Relaxed crystal structures

PbGa2Te4 (I-4), relaxed in r2SCAN+rVV10:
{"group": "I-4", "cell": {"a": 7.163, "c": 9.079}, "sites": [["Pb", "2a", 0, 0, 0], ["Ga", "2c", 0, 0.5, 0.25], ["Ga", "2b", 0, 0, 0.5], ["Te", "8g", 0.2202, 0.2093, 0.6584]]}

SrGa2Te4 (I-4), relaxed in r2SCAN+rVV10:
{"group": "I-4", "cell": {"a": 7.333, "c": 8.851}, "sites": [["Sr", "2a", 0, 0, 0], ["Ga", "2c", 0, 0.5, 0.25], ["Ga", "2b", 0, 0, 0.5], ["Te", "8g", 0.2181, 0.1995, 0.6629]]}

BaCdSiTe4 (I-4), relaxed in r2SCAN+rVV10:
{"group": "I-4", "cell": {"a": 7.513, "c": 8.81}, "sites": [["Ba", "2a", 0, 0, 0], ["Cd", "2c", 0, 0.5, 0.25], ["Si", "2b", 0, 0, 0.5], ["Te", "8g", 0.1894, 0.1999, 0.6619]]}

AgGaGeTe4 (I-4), relaxed in r2SCAN+rVV10:
{"group": "I-4", "cell": {"a": 6.214, "c": 11.393}, "sites": [["Ag", "2a", 0, 0, 0], ["Ge", "2c", 0, 0.5, 0.25], ["Ga", "2b", 0, 0, 0.5], ["Te", "8g", 0.2676, 0.2514, 0.1367]]}

AgSiBTe4 (I-4), relaxed in r2SCAN+rVV10:
{"group": "I-4", "cell": {"a": 6.012, "c": 10.503}, "sites": [["Ag", "2a", 0, 0, 0], ["Si", "2c", 0, 0.5, 0.25], ["B", "2b", 0, 0, 0.5], ["Te", "8g", 0.2082, 0.2234, 0.6291]]}

KInSiTe4 (I-4), relaxed in r2SCAN:
{"group": "I-4", "cell": {"a": 7.526, "c": 9.348}, "sites": [["K", "2a", 0, 0, 0], ["In", "2c", 0, 0.5, 0.25], ["Si", "2b", 0, 0, 0.5], ["Te", "8g", 0.202, 0.1933, 0.6476]]}
